Relaxed structures: P4/mmm NbIr(110) on Fm-3m Ca(100)

5 cells of NbIr(110) on 5 of Ca(100), with [2-2-1] along [01-3]; the film is strained by +1.8% and −2.6% in the plane and +0.9% along its normal. The learned potential PET-MAD placed the film on the substrate, for up to three pairs of terminations. DFT then relaxed up to 6 Å on each side of the interface, with the rest of the substrate held and the rest of the film rigid, and the same atoms of each slab alone.

The interface (25 Ca, 30 Ir and 30 Nb atoms), relaxed in r2SCAN+rVV10:
85
Lattice="3.928 7.8559 0 -7.8559 3.928 0 0 0 38.4" pbc="T T F"
Ca -3.929 3.919 7.253
Ca -0.001 3.919 7.253
Ca -3.929 7.847 7.253
Ca -0.001 7.847 7.253
Ca -3.929 11.775 7.253
Ca -1.967 1.96 9.937
Ca -5.895 5.888 9.937
Ca -1.967 5.888 9.937
Ca 1.961 5.888 9.937
Ca -1.967 9.816 9.937
Ca 0 0 12.697
Ca -3.928 3.928 12.697
Ca 0 3.928 12.697
Ca -3.928 7.856 12.697
Ca 0 7.856 12.697
Ca -1.907 1.989 15.432
Ca -1.968 5.9 15.415
Ca 1.96 5.879 15.443
Ca -1.965 9.807 15.389
Ca -5.92 5.949 15.483
Ca -4.236 3.956 18.268
Ca 0.112 8.168 18.291
Ca -0.156 4.206 18.411
Ca -3.908 11.341 18.406
Ca -3.374 7.703 18.589
Ir -1.473 6.611 20.682
Nb -1.67 9.782 20.747
Nb 1.077 6.544 20.822
Nb -0.306 1.44 20.946
Ir -2.952 1.539 20.866
Ir -5.357 4.651 20.879
Ir -4.252 9.881 20.897
Nb -2.697 4.27 20.995
Nb -5.27 7.353 20.976
Ir 0.091 4.028 21.119
Ir -6.888 3.46 22.887
Ir -3.719 5.842 22.877
Nb 2.243 7.803 22.946
Ir -0.533 8.187 22.854
Nb -3.221 8.472 22.899
Ir -1.431 2.725 22.989
Nb -4.177 3.054 23.012
Ir 1.807 5.076 23
Nb -6.501 6.193 23.025
Nb -0.947 5.542 23.091
Nb -0.212 1.103 24.963
Ir -2.944 1.501 24.976
Ir 0.196 3.88 24.984
Nb -2.594 4.241 25.029
Ir -5.307 4.65 24.977
Nb 0.668 6.66 25.03
Ir -2.135 7.008 24.983
Nb -4.885 7.405 24.971
Nb -1.741 9.76 24.97
Ir -4.461 10.119 24.97
Ir -1.362 2.687 27.018
Nb -4.114 3.083 27.027
Ir -6.862 3.472 27.018
Ir 1.78 5.044 27.018
Nb -0.971 5.439 27.027
Ir -3.719 5.829 27.018
Nb -6.471 6.225 27.027
Nb 2.171 7.796 27.027
Ir -0.577 8.186 27.018
Nb -3.328 8.582 27.027
Nb -0.18 1.118 29.054
Ir -2.931 1.512 29.079
Ir 0.211 3.869 29.079
Nb -2.537 4.261 29.054
Ir -5.288 4.654 29.079
Nb 0.606 6.617 29.054
Ir -2.146 7.011 29.079
Nb -4.894 7.403 29.054
Nb -1.751 9.76 29.054
Ir -4.503 10.153 29.079
Ir -1.351 2.69 31.03
Ir -6.851 3.476 31.03
Ir 1.791 5.047 31.03
Ir -3.708 5.832 31.03
Ir -0.566 8.189 31.03
Nb -4.107 3.088 31.114
Nb -0.965 5.445 31.114
Nb -6.464 6.231 31.114
Nb 2.178 7.802 31.114
Nb -3.322 8.587 31.114

The strained slab of P4/mmm NbIr(110) alone (30 Ir and 30 Nb atoms), relaxed in r2SCAN+rVV10:
60
Lattice="3.928 7.8559 0 -7.8559 3.928 0 0 0 24" pbc="T T F"
Nb -0.289 1.508 6.822
Nb -2.838 4.255 6.902
Nb 0.8 6.752 6.905
Nb -5.192 7.669 6.92
Nb -1.568 9.542 6.874
Ir -2.859 1.495 7.039
Ir 0.119 4.027 7.027
Ir -5.465 4.477 7.04
Ir -1.814 6.762 7.019
Ir -4.296 10.101 7.043
Ir -3.743 5.818 8.879
Nb -3.248 8.499 8.926
Ir -1.373 2.736 8.982
Nb -4.123 3.056 9.032
Ir -6.85 3.458 9.018
Ir 1.807 5.098 8.972
Nb -6.454 6.213 8.96
Nb 2.303 7.818 9.013
Ir -0.498 8.162 8.99
Nb -0.969 5.432 9.088
Nb -0.174 1.14 11.002
Ir -2.902 1.508 11.01
Ir 0.244 3.877 11.001
Ir -5.277 4.67 11.012
Ir -2.128 7.001 10.995
Nb -4.869 7.412 10.977
Nb -1.727 9.76 11.004
Ir -4.471 10.13 11.013
Nb -2.569 4.253 11.055
Nb 0.658 6.646 11.079
Ir -1.34 2.694 13.049
Ir -6.84 3.479 13.049
Ir 1.802 5.051 13.049
Ir -3.697 5.836 13.049
Ir -0.555 8.193 13.049
Nb -4.092 3.09 13.058
Nb -0.95 5.446 13.058
Nb -6.449 6.232 13.058
Nb 2.193 7.803 13.058
Nb -3.306 8.589 13.058
Nb -0.158 1.125 15.085
Ir -2.91 1.519 15.11
Ir 0.233 3.876 15.11
Nb -2.515 4.268 15.085
Ir -5.266 4.661 15.11
Nb 0.627 6.624 15.085
Ir -2.124 7.018 15.11
Nb -4.872 7.41 15.085
Nb -1.729 9.767 15.085
Ir -4.481 10.16 15.11
Ir -1.329 2.697 17.061
Nb -4.085 3.095 17.145
Ir -6.829 3.483 17.061
Ir 1.813 5.054 17.061
Nb -0.943 5.452 17.145
Ir -3.686 5.84 17.061
Nb -6.442 6.238 17.145
Nb 2.199 7.809 17.145
Ir -0.544 8.196 17.061
Nb -3.3 8.594 17.145
